Relaxed point defects in GaAlN2 (P-4m2)

Each is one defect in a periodic cell, named by the atoms that it adds and removes. Nearby atoms may have rearranged, and its site needn't be the most stable one. Unless it was free, the lattice is the bulk crystal's, which may come from another functional.

N in place of one Ga atom (Al40Ga39N81, charge -2), loosely relaxed in r2SCAN:
160
Lattice="6.2739 6.2739 0 -6.2739 6.2739 0 0 0 22.1432" pbc="T T T"
Ga -6.267 6.275 0.008
Ga -3.124 6.275 0.011
Ga 0.004 6.275 0.01
Ga 3.129 6.274 0.017
N 0.015 1.588 1.099
N -3.111 4.697 1.112
N 0.005 4.705 1.134
N 3.097 4.666 1.075
N 0.005 7.843 1.134
N -3.112 7.852 1.112
N 3.098 7.882 1.075
N 0.015 10.962 1.099
Ga 4.698 4.722 2.241
Ga 4.698 7.827 2.241
Ga -1.562 4.702 2.305
Ga 1.583 4.711 2.307
Ga -4.704 4.754 2.3
Ga -4.704 7.795 2.3
Ga -1.562 7.847 2.305
Ga 1.584 7.838 2.307
N 4.501 6.274 3.152
N -1.556 3.113 3.428
N 1.586 3.119 3.426
N -4.64 6.274 3.366
N -1.549 6.274 3.438
N 1.564 6.274 3.449
N -1.555 9.436 3.428
N 1.586 9.43 3.426
Ga -3.191 6.274 4.536
Ga 3.29 6.273 4.541
Ga 0.017 2.966 4.558
Ga -3.124 3.13 4.579
Ga 0.013 6.274 4.575
Ga -3.124 9.416 4.578
Ga 0.017 9.58 4.559
N 5.657 6.274 5.495
N 0.008 4.631 5.719
N -3.122 4.709 5.74
N 3.146 4.707 5.741
N -3.12 7.838 5.74
N 3.146 7.839 5.74
N 0.009 7.915 5.72
N 0.021 1.331 5.853
N 0.019 11.217 5.854
Al -1.556 4.677 6.766
Al 1.577 4.691 6.756
Al -4.662 4.754 6.809
Al 4.688 4.825 6.814
Al 4.689 7.717 6.813
Al -4.661 7.791 6.808
Al -1.555 7.868 6.767
Al 1.578 7.854 6.757
N -1.551 6.272 7.848
N -1.57 3.105 7.855
N 1.572 3.122 7.851
N -4.667 6.273 7.934
N 1.565 6.272 7.854
N -1.57 9.439 7.856
N 1.572 9.423 7.852
N 4.672 6.272 8.036
Al -3.132 3.132 8.913
Al -0.001 3.121 8.902
Al -3.098 6.273 8.94
Al 0.004 6.273 8.911
Al -3.133 9.413 8.913
Al 0 9.424 8.903
Al -6.262 6.273 8.963
Al 3.097 6.273 8.977
N 0.012 1.58 10.025
N -3.122 4.698 10.012
N 0.001 4.699 9.997
N 3.115 4.687 10.028
N -3.122 7.847 10.013
N 0.001 7.846 9.998
N 3.116 7.857 10.028
N 0.012 10.965 10.025
Al -1.57 1.571 11.06
Al -4.694 4.699 11.067
Al -1.559 4.699 11.064
Al 1.555 4.695 11.073
Al -4.695 7.847 11.068
Al -1.559 7.847 11.064
Al 1.556 7.851 11.073
Al -1.57 10.975 11.059
N -1.565 3.137 12.148
N -4.699 6.273 12.143
N -1.563 6.273 12.141
N 1.563 6.273 12.144
N 4.705 6.273 12.137
N -1.565 9.409 12.147
N 1.568 3.134 12.154
N 1.568 9.412 12.155
Al -3.134 3.135 13.207
Al 0.001 3.132 13.211
Al -6.272 6.273 13.201
Al -3.132 6.273 13.205
Al 0 6.273 13.21
Al 3.137 6.273 13.201
Al -3.134 9.41 13.206
Al 0.001 9.413 13.21
N 0.001 1.564 14.278
N -3.134 4.705 14.277
N 0.002 4.703 14.28
N 3.139 4.705 14.276
N -3.134 7.841 14.277
N 0.002 7.842 14.28
N 3.139 7.84 14.276
N 0.001 10.981 14.278
Al -4.703 4.705 15.346
Al -1.567 4.703 15.347
Al 1.572 4.704 15.347
Al 4.706 4.706 15.346
Al -4.703 7.84 15.346
Al -1.567 7.842 15.347
Al 1.571 7.841 15.347
Al 4.706 7.84 15.346
N -1.567 3.135 16.393
N 1.572 3.135 16.394
N -4.704 6.273 16.393
N -1.566 6.273 16.391
N 1.573 6.273 16.392
N 4.706 6.273 16.391
N -1.567 9.411 16.393
N 1.571 9.411 16.394
Ga -3.134 3.136 17.56
Ga 0.002 3.134 17.558
Ga -3.134 6.273 17.554
Ga 0.003 6.273 17.552
Ga 3.141 6.273 17.558
Ga 6.273 6.273 17.553
Ga -3.134 9.411 17.56
Ga 0.002 9.412 17.558
N -0.002 1.563 18.684
N -3.134 4.708 18.685
N 0.003 4.707 18.681
N 3.142 4.706 18.689
N -3.133 7.839 18.685
N 0.004 7.84 18.68
N 3.142 7.84 18.688
N -0.002 10.983 18.685
Ga -4.706 4.712 19.843
Ga -1.562 4.709 19.845
Ga 1.571 4.708 19.846
Ga -4.706 7.835 19.843
Ga -1.562 7.839 19.845
Ga 1.571 7.84 19.846
Ga -1.565 1.566 19.857
Ga 4.709 4.708 19.857
N 1.563 3.132 20.948
N 1.562 9.415 20.949
N -1.561 3.144 20.963
N -4.695 6.274 20.976
N -1.559 6.274 20.973
N 1.563 6.274 20.971
N 4.704 6.274 20.984
N -1.561 9.404 20.963
Ga 0.01 3.146 22.136
Ga -3.146 3.154 22.115
Ga -3.146 9.395 22.115
Ga 0.01 9.404 22.136

N in place of one Ga atom (Al40Ga39N81, charge +1, atomic moments summing to 0.8 μB), loosely relaxed in r2SCAN:
160
Lattice="6.2739 6.2739 0 -6.2739 6.2739 0 0 0 22.1432" pbc="T T T"
Ga -3.139 3.144 0.002
Ga 3.138 3.144 0.002
Ga -0.001 6.257 0.004
Ga -0.001 9.396 0.021
Ga -3.22 6.277 0.051
Ga 3.219 6.277 0.051
N -0.001 1.503 1.008
N -3.151 4.703 1.139
N -0.001 4.678 1.125
N 3.15 4.703 1.139
N -3.147 7.848 1.132
N -0.001 7.81 1.139
N 3.145 7.848 1.133
N -0.001 10.831 1.245
Ga -4.728 7.796 2.249
Ga 4.727 7.796 2.249
Ga -1.566 4.689 2.282
Ga 1.565 4.689 2.282
Ga -1.569 7.827 2.293
Ga 1.567 7.827 2.293
Ga -1.57 10.961 2.31
Ga 1.569 10.961 2.31
N -1.551 3.101 3.388
N 1.551 3.102 3.388
N -4.708 6.265 3.421
N -1.571 6.253 3.418
N 1.57 6.254 3.418
N 4.707 6.265 3.421
N -1.58 9.384 3.436
N 1.578 9.384 3.436
Ga -0.001 3.119 4.567
Ga -3.138 6.262 4.575
Ga -0.001 6.26 4.574
Ga 3.137 6.262 4.575
Ga -3.155 9.386 4.569
Ga -0.001 9.394 4.579
Ga 3.154 9.386 4.57
Ga -0.001 12.537 4.579
N -0.001 1.56 5.723
N -3.131 4.688 5.714
N 0 4.688 5.715
N 3.131 4.688 5.714
N -3.141 7.828 5.725
N 0 7.827 5.725
N 3.141 7.827 5.725
N -0.001 10.968 5.721
Al -1.567 4.696 6.784
Al 1.566 4.696 6.784
Al -4.708 7.834 6.789
Al -1.57 7.834 6.786
Al 1.569 7.834 6.786
Al 4.707 7.834 6.789
Al -1.572 10.97 6.781
Al 1.571 10.97 6.781
N -4.705 6.264 7.85
N -1.568 6.266 7.849
N 1.568 6.266 7.849
N 4.704 6.264 7.849
N -1.57 9.405 7.849
N 1.569 9.405 7.849
N -1.568 3.131 7.851
N 1.567 3.131 7.851
Al 0 3.134 8.927
Al -3.137 6.27 8.925
Al 0 6.271 8.926
Al 3.136 6.27 8.926
Al -3.137 9.408 8.926
Al 0 9.408 8.924
Al 3.137 9.408 8.926
Al -0.001 12.543 8.925
N 0 1.565 9.997
N -3.138 4.703 9.998
N 0 4.704 9.998
N 3.137 4.703 9.998
N -3.138 7.84 9.998
N 0 7.841 9.997
N 3.137 7.84 9.998
N 0 10.976 9.998
Al -1.568 1.57 11.069
Al 1.568 1.57 11.069
Al -4.706 4.706 11.069
Al -1.569 4.707 11.068
Al 1.568 4.708 11.068
Al 4.706 4.706 11.069
Al -1.569 7.843 11.068
Al 1.568 7.843 11.067
N -1.568 3.14 12.145
N 1.567 3.14 12.145
N -4.708 6.276 12.146
N -1.569 6.277 12.145
N 1.568 6.277 12.145
N 4.708 6.276 12.146
N -1.568 9.412 12.145
N 1.567 9.412 12.145
Al 0 0.006 13.216
Al -3.138 3.143 13.209
Al 0 3.146 13.212
Al 3.137 3.143 13.209
Al -3.139 6.281 13.209
Al 0 6.28 13.211
Al 3.138 6.281 13.209
Al -0.001 9.413 13.213
N 0 1.581 14.297
N -3.138 4.713 14.289
N 0 4.715 14.298
N 3.138 4.713 14.289
N 0 7.847 14.298
N -3.137 7.85 14.291
N 3.136 7.85 14.291
N -0.001 10.982 14.296
Al -1.572 1.584 15.352
Al 1.572 1.584 15.353
Al -4.704 4.712 15.351
Al -1.574 4.721 15.353
Al 1.574 4.721 15.353
Al 4.703 4.712 15.352
Al -1.572 7.849 15.355
Al 1.572 7.849 15.355
N -1.583 3.159 16.428
N 1.581 3.159 16.428
N -4.703 6.285 16.412
N -1.574 6.286 16.432
N 1.574 6.285 16.432
N 4.702 6.285 16.412
N -1.574 9.417 16.429
N 1.573 9.417 16.429
Ga 0 0.015 17.538
Ga -0.001 3.178 17.546
Ga -3.143 3.157 17.587
Ga 3.142 3.158 17.587
Ga -3.15 6.291 17.57
Ga -0.001 6.291 17.574
Ga 3.149 6.291 17.57
Ga -0.001 9.406 17.558
N -0.001 1.597 18.672
N -0.001 4.727 18.734
N -3.161 7.846 18.747
N 3.16 7.846 18.747
N -0.001 7.854 18.739
N -0.001 10.996 18.695
N -3.178 4.745 18.76
N 3.177 4.745 18.761
Ga -1.519 1.625 19.834
Ga 1.518 1.625 19.834
Ga -1.584 4.732 19.864
Ga 1.583 4.732 19.864
Ga -1.581 7.853 19.871
Ga 1.579 7.853 19.871
Ga -1.508 10.966 19.866
Ga 1.507 10.966 19.865
N -1.577 3.154 20.99
N 1.575 3.154 20.99
N -1.638 6.287 21.02
N 1.637 6.287 21.02
N -1.562 9.429 21.009
N 1.561 9.429 21.009
N -5.056 6.345 21.114
N 5.054 6.345 21.114
N 0 0.057 21.869
Ga -0.001 3.13 22.111

N in place of one Ga atom (Al40Ga39N81, charge -1, atomic moments summing to 0.7 μB), loosely relaxed in r2SCAN:
160
Lattice="6.2739 6.2739 0 -6.2739 6.2739 0 0 0 22.1432" pbc="T T T"
Ga -6.265 6.273 0.003
Ga -3.123 6.273 0.009
Ga 0.006 6.273 0.007
Ga 3.134 6.273 0.01
N 0.012 1.579 1.115
N -3.112 4.692 1.121
N 0.007 4.702 1.14
N 3.12 4.687 1.115
N 0.007 7.845 1.14
N -3.112 7.855 1.121
N 3.12 7.86 1.115
N 0.012 10.967 1.116
Ga -1.561 4.702 2.297
Ga 1.576 4.702 2.301
Ga 4.715 4.731 2.267
Ga -4.699 4.758 2.298
Ga -4.699 7.788 2.298
Ga -1.561 7.845 2.297
Ga 1.576 7.844 2.301
Ga 4.715 7.815 2.267
N 4.595 6.273 3.294
N -1.565 3.112 3.431
N 1.577 3.114 3.432
N -4.646 6.273 3.377
N -1.543 6.273 3.435
N 1.565 6.273 3.442
N -1.565 9.435 3.431
N 1.577 9.432 3.432
Ga 0.005 3.007 4.54
Ga -3.182 6.273 4.525
Ga 0.005 9.539 4.54
Ga -3.133 3.137 4.575
Ga 0.009 6.273 4.57
Ga 3.212 6.273 4.55
Ga -3.133 9.409 4.575
N 5.684 6.273 5.437
N 0.005 4.632 5.717
N -3.12 4.712 5.731
N 3.134 4.703 5.734
N -3.12 7.835 5.731
N 3.134 7.843 5.734
N 0.005 7.914 5.717
N 0.016 1.313 5.798
N 0.016 11.233 5.798
Al -1.559 4.687 6.765
Al 1.569 4.689 6.762
Al -4.652 4.763 6.797
Al 4.667 4.782 6.806
Al -4.652 7.784 6.797
Al 4.667 7.764 6.806
Al -1.559 7.86 6.766
Al 1.569 7.858 6.762
N -1.567 3.111 7.845
N 1.56 3.11 7.836
N -1.554 6.273 7.843
N 1.562 6.273 7.844
N -1.567 9.435 7.845
N 1.56 9.436 7.836
N -4.679 6.273 7.917
N 4.68 6.273 7.967
Al -0.002 3.124 8.911
Al 3.136 3.135 8.91
Al -3.106 6.273 8.939
Al 0.002 6.273 8.913
Al -0.002 9.422 8.911
Al 3.135 9.411 8.91
Al -6.27 6.273 8.958
Al 3.106 6.273 8.955
N 0.004 1.576 10.013
N -3.127 4.698 10.001
N 0 4.7 9.99
N 3.12 4.692 10.007
N -3.127 7.848 10.001
N 0 7.846 9.99
N 3.12 7.854 10.007
N 0.004 10.971 10.013
Al -4.7 4.701 11.068
Al -1.563 4.7 11.065
Al 1.559 4.698 11.069
Al 4.7 4.7 11.064
Al -4.7 7.846 11.068
Al -1.563 7.846 11.065
Al 1.559 7.849 11.069
Al 4.7 7.846 11.064
N -1.567 3.137 12.142
N 1.568 3.136 12.144
N -4.702 6.273 12.135
N -1.565 6.273 12.135
N 1.564 6.273 12.136
N 4.702 6.273 12.132
N -1.567 9.409 12.142
N 1.568 9.411 12.144
Al 0 -0.001 13.203
Al -3.136 3.136 13.209
Al 0 3.134 13.211
Al -3.135 6.273 13.206
Al 0 6.273 13.209
Al 3.135 6.273 13.205
Al -3.136 9.41 13.209
Al 0 9.413 13.211
N 0.001 1.566 14.276
N -3.135 4.705 14.276
N 0.001 4.705 14.277
N 3.138 4.706 14.275
N -3.135 7.841 14.276
N 0.001 7.842 14.277
N 3.138 7.841 14.275
N 0.001 10.981 14.276
Al -1.567 1.566 15.348
Al -4.704 4.706 15.348
Al -1.567 4.704 15.35
Al 1.57 4.705 15.349
Al 4.707 4.706 15.348
Al -4.704 7.841 15.348
Al -1.567 7.842 15.35
Al 1.57 7.842 15.349
N -1.564 3.135 16.397
N 1.573 3.136 16.397
N -4.701 6.273 16.397
N -1.565 6.273 16.396
N 1.573 6.273 16.397
N 4.709 6.273 16.397
N -1.565 9.412 16.397
N 1.573 9.411 16.397
Ga -3.132 3.136 17.561
Ga 0.004 3.135 17.56
Ga -6.27 6.273 17.557
Ga -3.132 6.273 17.559
Ga 0.004 6.273 17.558
Ga 3.142 6.273 17.559
Ga -3.132 9.411 17.561
Ga 0.004 9.412 17.56
N 0.005 1.565 18.694
N -3.13 4.706 18.694
N 0.006 4.706 18.691
N 3.144 4.707 18.695
N -3.13 7.841 18.694
N 0.006 7.841 18.691
N 3.144 7.84 18.695
N 0.005 10.982 18.694
Ga -4.699 4.709 19.85
Ga -1.56 4.706 19.85
Ga 1.574 4.707 19.848
Ga -4.699 7.838 19.85
Ga -1.56 7.841 19.85
Ga 1.574 7.84 19.848
Ga -1.562 1.565 19.853
Ga -1.562 10.982 19.853
N -1.558 3.137 20.975
N 1.573 3.136 20.97
N -4.694 6.273 20.986
N -1.557 6.273 20.983
N 1.569 6.273 20.983
N 4.707 6.273 20.99
N -1.558 9.41 20.975
N 1.572 9.41 20.97
Ga -3.133 3.141 22.129
Ga 0.012 3.138 22.138
Ga -3.133 9.406 22.129
Ga 0.012 9.408 22.138

N in place of one Al atom (Al39Ga40N81, charge +2), loosely relaxed in r2SCAN:
160
Lattice="6.2739 6.2739 0 -6.2739 6.2739 0 0 0 22.1432" pbc="T T T"
Ga -0.01 3.139 0.007
Ga 3.137 3.139 0.008
Ga -3.138 6.262 0.007
Ga -0.009 6.272 0.011
Ga 3.136 6.272 0.012
Ga -0.009 9.402 0.011
Ga 3.136 9.402 0.012
Ga -0.01 12.536 0.006
N -0.009 1.564 1.161
N -3.133 4.694 1.185
N -0.015 4.708 1.184
N 3.141 4.708 1.186
N -3.138 7.838 1.161
N -0.011 7.838 1.184
N 3.139 7.837 1.185
N -0.014 10.968 1.184
Ga -1.561 1.565 2.301
Ga 1.563 1.565 2.264
Ga -1.574 4.702 2.324
Ga 1.562 4.717 2.289
Ga 4.701 4.702 2.324
Ga -1.586 7.839 2.299
Ga 1.564 7.838 2.301
Ga 1.563 10.96 2.289
N 1.563 3.127 3.434
N -4.71 6.277 3.433
N -1.536 3.11 3.503
N -1.61 6.293 3.502
N 1.564 6.273 3.472
N 4.737 6.293 3.503
N -1.612 9.384 3.502
N 1.563 9.405 3.472
Ga 0.055 3.154 4.595
Ga 3.071 3.154 4.596
Ga -6.219 6.249 4.594
Ga -3.201 6.249 4.594
Ga -0.014 6.278 4.589
Ga 3.141 6.278 4.589
Ga -0.015 9.4 4.588
Ga 3.141 9.4 4.588
N -3.137 4.709 5.744
N -0.01 4.695 5.744
N 3.137 4.696 5.744
N -0.009 10.983 5.744
N -0.056 7.839 5.759
N 3.182 7.839 5.759
N 0.287 1.564 5.924
N -3.435 7.837 5.926
Al -4.71 4.723 6.733
Al 1.564 4.68 6.732
Al -1.54 1.565 6.841
Al -1.573 4.702 6.79
Al 4.701 4.703 6.789
N -4.707 7.838 6.786
Al -1.606 7.84 6.844
Al 1.564 7.839 6.786
N 1.563 2.873 7.69
N -4.709 6.536 7.686
N -1.572 3.134 7.844
N 1.564 6.23 7.826
N -1.574 6.269 7.844
N 4.703 6.27 7.844
N -1.573 9.411 7.844
N 1.564 9.448 7.826
Al -0.034 0.055 8.915
Al -0.035 3.077 8.915
Al -3.111 6.33 8.915
Al 0.006 6.264 8.914
Al 3.122 6.262 8.914
Al -3.11 9.348 8.914
Al 0.006 9.414 8.914
Al 3.123 9.416 8.914
N -3.166 4.74 9.927
N 0.021 4.666 9.929
N 3.109 4.664 9.927
N 0.02 11.013 9.927
N -0.003 1.566 9.997
N -3.144 7.839 10
N 0.001 7.839 9.964
N 3.131 7.839 9.961
Al -1.573 4.703 11.038
Al 4.702 4.701 11.039
Al 1.562 1.565 11.094
Al -4.71 4.716 11.06
Al 1.566 4.688 11.06
Al -1.559 7.839 11.072
Al 1.567 7.839 11.061
Al 4.688 7.839 11.074
N -1.579 3.144 12.105
N 1.565 3.137 12.127
N -4.71 6.268 12.127
N -1.566 6.261 12.106
N 1.566 6.262 12.106
N 4.695 6.26 12.104
N -1.566 9.416 12.106
N 1.565 9.415 12.106
Al -0.008 3.138 13.212
Al 3.138 3.138 13.212
Al -3.137 6.266 13.212
Al 0 6.266 13.207
Al 3.131 6.266 13.208
Al 6.265 6.266 13.212
Al -0.001 9.413 13.208
Al 3.13 9.412 13.208
N -0.009 1.565 14.266
N -3.139 4.701 14.273
N -0.005 4.703 14.273
N 3.134 4.703 14.273
N -3.135 7.839 14.265
N -0.003 7.839 14.263
N 3.132 7.839 14.263
N -0.005 10.975 14.273
Al 1.565 1.565 15.352
Al -1.572 4.701 15.359
Al 1.564 4.701 15.357
Al 4.701 4.702 15.359
Al -1.57 7.839 15.356
Al 1.564 7.839 15.353
Al 4.699 7.839 15.356
Al 1.565 10.976 15.357
N -1.574 3.132 16.411
N 1.563 3.132 16.408
N -4.711 6.272 16.408
N -1.573 6.271 16.411
N 1.563 6.271 16.409
N 4.7 6.272 16.411
N -1.573 9.406 16.411
N 1.563 9.406 16.409
Ga -0.004 3.13 17.571
Ga 3.131 3.13 17.571
Ga -3.144 6.27 17.571
Ga -0.005 6.269 17.571
Ga 3.13 6.27 17.571
Ga 6.27 6.271 17.571
Ga -0.005 9.405 17.572
Ga 3.13 9.404 17.571
N -0.003 1.563 18.726
N -3.144 4.7 18.721
N -0.004 4.7 18.721
N 3.13 4.7 18.721
N -3.144 7.837 18.725
N -0.004 7.837 18.724
N 3.13 7.837 18.724
N -0.004 10.974 18.721
Ga 1.564 1.563 19.869
Ga -1.574 4.7 19.858
Ga 1.562 4.703 19.862
Ga 4.699 4.7 19.858
Ga -1.574 7.837 19.862
Ga 1.563 7.836 19.866
Ga 4.7 7.836 19.861
Ga 1.563 10.971 19.862
N -1.575 3.133 21.018
N 1.564 3.138 21.025
N -4.711 6.262 21.025
N -1.573 6.266 21.018
N 1.564 6.269 21.027
N 4.698 6.266 21.018
N -1.573 9.407 21.018
N 1.564 9.405 21.027

N in place of one Al atom (Al39Ga40N81, charge -2), loosely relaxed in r2SCAN:
160
Lattice="6.2739 6.2739 0 -6.2739 6.2739 0 0 0 22.1432" pbc="T T T"
Ga 0.009 3.125 0.005
Ga -3.13 6.26 0.008
Ga 0.007 6.26 0.005
Ga 3.145 6.26 0.003
Ga -3.131 9.398 0.007
Ga 0.009 9.398 0.005
Ga 3.145 9.399 0.005
Ga 0.013 12.533 0.003
N 0.017 1.553 1.137
N -3.123 4.69 1.145
N 0.012 4.692 1.143
N 3.149 4.693 1.143
N -3.127 7.828 1.144
N 0.016 7.828 1.141
N 3.153 7.827 1.138
N 0.021 10.964 1.142
Ga -1.548 1.548 2.296
Ga -1.555 4.682 2.307
Ga 1.581 4.688 2.303
Ga -4.694 7.822 2.306
Ga -1.554 7.823 2.299
Ga 1.587 7.823 2.298
Ga -1.549 10.964 2.296
Ga 1.588 10.957 2.312
N -1.54 3.107 3.428
N 1.58 3.12 3.429
N -4.696 6.253 3.434
N -1.551 6.255 3.425
N 1.595 6.258 3.431
N 4.727 6.256 3.424
N -1.54 9.396 3.417
N 1.606 9.379 3.438
Ga 0.018 3.104 4.614
Ga -3.125 6.248 4.603
Ga 0.019 6.25 4.588
Ga 3.17 6.256 4.599
Ga -3.114 9.397 4.578
Ga 0.029 9.387 4.59
Ga 3.183 9.36 4.617
Ga 0.014 12.526 4.611
N 0.013 1.538 5.748
N -3.103 4.658 5.704
N 0.022 4.688 5.726
N 3.164 4.692 5.721
N -3.111 7.841 5.688
N 0.034 7.817 5.723
N 0.013 10.945 5.725
N 3.207 7.787 5.786
Al -4.682 4.727 6.82
Al -1.556 4.682 6.804
Al 1.595 4.703 6.803
Al -4.684 7.798 6.829
Al -1.565 7.797 6.774
Al 1.605 7.817 6.816
Al -1.546 10.905 6.804
Al -1.479 1.491 6.922
N -4.525 6.26 7.737
N 1.568 3.143 7.821
N -1.522 6.257 7.841
N -1.598 9.348 7.831
N 1.568 9.393 7.844
N -1.556 3.122 7.872
N 1.59 6.262 7.872
N 4.708 6.099 7.965
Al -3.146 6.275 8.896
Al 0.011 6.307 8.931
Al -3.176 9.368 8.929
Al -0.032 9.399 8.874
Al 3.135 9.402 8.937
Al 0.026 3.195 8.962
Al 3.148 6.196 9.023
N 5.338 5.986 9.39
N -0.166 10.977 9.88
N 2.999 4.611 10.026
N -3.162 4.709 9.987
N -0.04 4.803 10.012
N -3.114 7.828 10.01
N 3.123 7.832 9.994
N 0 7.878 9.996
N 0.08 1.941 10.194
Al -1.487 1.502 10.953
Al -4.786 4.798 10.955
Al 4.601 4.757 11
Al 1.576 1.63 11.071
Al -1.601 4.704 11.064
Al 1.491 4.684 11.1
Al -1.571 7.869 11.064
Al 1.565 7.871 11.053
N -4.729 6.295 12.128
N -1.592 9.445 12.144
N 1.518 9.474 12.09
N -1.617 3.15 12.157
N 1.584 3.178 12.243
N -1.587 6.295 12.151
N 1.55 6.301 12.152
N 4.683 6.271 12.161
Al -0.036 3.136 13.183
Al 3.141 3.169 13.231
Al -3.162 6.288 13.188
Al -0.02 6.292 13.2
Al 3.126 6.298 13.198
Al 6.251 6.286 13.184
Al -0.026 9.447 13.178
Al 3.101 9.441 13.167
N -0.02 1.572 14.29
N -3.165 4.725 14.288
N -0.022 4.724 14.291
N 3.135 4.74 14.314
N -3.147 7.851 14.297
N -0.015 7.87 14.281
N 3.106 7.871 14.281
N -0.009 10.996 14.293
Al 1.551 1.58 15.333
Al -1.59 4.717 15.33
Al 1.552 4.719 15.334
Al 4.701 4.726 15.347
Al -1.579 7.853 15.339
Al 1.55 7.86 15.335
Al 4.684 7.859 15.328
Al 1.553 10.993 15.342
N -1.581 3.149 16.409
N 1.558 3.148 16.409
N -4.717 6.286 16.415
N -1.577 6.284 16.412
N 1.556 6.29 16.411
N 4.696 6.293 16.416
N -1.575 9.422 16.413
N 1.557 9.423 16.417
Ga -0.01 3.141 17.55
Ga -0.009 0.009 17.557
Ga 3.128 3.141 17.551
Ga -3.146 6.278 17.553
Ga -0.009 6.277 17.554
Ga 3.127 6.279 17.552
Ga -0.009 9.415 17.558
Ga 3.129 9.414 17.554
N -0.002 1.574 18.712
N -3.138 4.708 18.71
N -0.002 4.707 18.709
N 3.134 4.708 18.708
N -3.138 7.845 18.709
N -0.003 7.844 18.712
N 3.135 7.845 18.712
N -0.003 10.983 18.712
Ga 1.567 4.701 19.849
Ga 1.569 10.975 19.85
Ga -1.569 4.701 19.851
Ga -4.705 7.84 19.851
Ga -1.57 7.838 19.852
Ga 1.568 7.838 19.851
Ga 4.705 7.838 19.852
Ga -1.571 10.975 19.851
N -1.562 3.132 20.998
N 1.576 3.132 20.997
N -4.696 6.268 20.995
N -1.564 6.268 20.999
N 1.574 6.267 20.997
N 4.714 6.267 20.998
N -1.563 9.405 20.999
N 1.575 9.406 20.996

N in place of one Al atom (Al39Ga40N81, charge +1, atomic moments summing to 0.7 μB), loosely relaxed in r2SCAN:
160
Lattice="6.2739 6.2739 0 -6.2739 6.2739 0 0 0 22.1432" pbc="T T T"
Ga -3.138 6.256 -0.001
Ga -0.01 6.267 -0.001
Ga 3.136 6.267 -0.001
Ga 3.137 9.393 -0.001
Ga -0.011 12.529 -0.002
N -0.009 1.557 1.143
N -3.138 7.831 1.143
N -3.131 4.683 1.162
N -0.012 4.701 1.161
N 3.139 4.7 1.161
N -0.01 7.83 1.165
N 3.138 7.83 1.166
N -0.016 10.956 1.161
Ga -1.57 4.69 2.306
Ga 1.563 4.717 2.274
Ga -4.711 7.831 2.255
Ga -1.585 7.827 2.289
Ga 1.564 7.827 2.292
Ga 4.712 7.828 2.29
Ga 1.563 10.939 2.269
Ga -1.577 10.964 2.306
N 1.563 3.128 3.404
N -4.711 6.252 3.391
N -1.535 3.104 3.476
N -1.599 6.275 3.468
N 1.564 6.266 3.457
N 4.727 6.274 3.468
N -1.611 9.377 3.475
N 1.564 9.39 3.454
Ga 0.058 3.163 4.575
Ga 3.069 3.164 4.573
Ga -3.195 6.212 4.552
Ga -0.015 6.269 4.587
Ga 3.143 6.269 4.587
Ga -0.019 9.388 4.581
Ga 3.146 9.388 4.581
Ga 0.048 12.487 4.553
N -3.139 4.69 5.727
N -0.001 4.694 5.736
N 3.129 4.694 5.736
N -0.007 10.964 5.726
N 0.316 1.522 5.814
N -3.464 7.796 5.815
N -0.068 7.832 5.751
N 3.196 7.833 5.751
N -4.708 7.79 6.553
Al -1.506 1.562 6.842
Al -1.572 4.699 6.79
Al 1.564 4.733 6.795
Al -1.64 7.837 6.844
Al 1.564 7.844 6.791
Al -1.574 10.973 6.79
Al 1.564 10.953 6.767
N -1.559 3.135 7.848
N -4.71 6.239 7.818
N -1.584 6.267 7.846
N 4.712 6.267 7.846
N -1.587 9.41 7.849
N 1.565 9.409 7.845
N 1.564 3.28 7.941
N 1.564 6.295 7.853
Al 0 0.021 8.921
Al -3.141 3.14 8.929
Al -0.004 3.141 8.948
Al 3.132 3.141 8.947
Al -3.146 6.296 8.921
Al -0.005 6.281 8.934
Al 3.134 6.281 8.934
Al -0.004 9.413 8.928
N -0.004 1.57 9.995
N -3.149 4.718 9.977
N -0.009 4.719 10.001
N 3.138 4.719 10.001
N -3.141 7.844 9.995
N -0.005 7.85 9.991
N 3.135 7.85 9.991
N 0.005 10.992 9.977
Al -1.572 1.572 11.076
Al 1.564 1.571 11.077
Al -4.709 4.711 11.072
Al -1.579 4.715 11.074
Al 1.565 4.713 11.078
Al 4.708 4.714 11.073
Al -1.572 7.846 11.076
Al 1.565 7.847 11.075
N -1.575 3.143 12.134
N 1.565 3.141 12.137
N -4.709 6.276 12.139
N -1.574 6.279 12.139
N 1.565 6.281 12.14
N 4.704 6.279 12.139
N -1.569 9.417 12.134
N 1.565 9.417 12.135
Al -0.003 0.002 13.219
Al -0.005 3.141 13.215
Al 3.135 3.141 13.215
Al -3.141 6.276 13.219
Al -0.004 6.277 13.217
Al 3.134 6.277 13.217
Al -0.003 9.414 13.216
Al 3.133 9.414 13.217
N -0.004 1.571 14.283
N -3.141 4.707 14.285
N -0.004 4.707 14.284
N 3.134 4.707 14.284
N -3.141 7.846 14.283
N -0.004 7.845 14.284
N 3.134 7.845 14.284
N -0.004 10.981 14.285
Al 1.565 1.57 15.356
Al -1.572 4.705 15.358
Al 1.565 4.706 15.356
Al 4.702 4.705 15.358
Al -1.573 7.843 15.357
Al 1.565 7.843 15.356
Al 4.702 7.843 15.357
Al 1.565 10.979 15.358
N -1.573 3.136 16.415
N 1.563 3.137 16.413
N -4.711 6.274 16.413
N -1.575 6.274 16.414
N 1.563 6.274 16.413
N 4.701 6.274 16.414
N -1.575 9.41 16.415
N 1.563 9.41 16.414
Ga -0.004 3.133 17.567
Ga 3.129 3.133 17.567
Ga -3.144 6.27 17.567
Ga -0.005 6.271 17.565
Ga 3.131 6.271 17.565
Ga 6.27 6.27 17.567
Ga -0.006 9.407 17.566
Ga 3.131 9.407 17.566
N -0.003 1.564 18.719
N -3.144 4.7 18.716
N -0.005 4.702 18.716
N 3.13 4.702 18.716
N -3.146 7.837 18.719
N -0.006 7.838 18.717
N 3.13 7.838 18.717
N -0.005 10.974 18.716
Ga -1.575 10.971 19.85
Ga -1.574 4.697 19.85
Ga 1.562 4.7 19.854
Ga -4.711 7.833 19.861
Ga -1.576 7.833 19.852
Ga 1.562 7.833 19.855
Ga 4.701 7.833 19.851
Ga 1.562 10.967 19.855
N -1.575 3.129 21.004
N 1.563 3.133 21.011
N -4.711 6.259 21.014
N -1.574 6.264 21.005
N 1.563 6.266 21.014
N 4.699 6.264 21.005
N -1.574 9.403 21.003
N 1.563 9.4 21.014
Ga -0.01 3.131 22.139
Ga -3.139 9.405 22.139
Ga -0.011 9.392 22.141
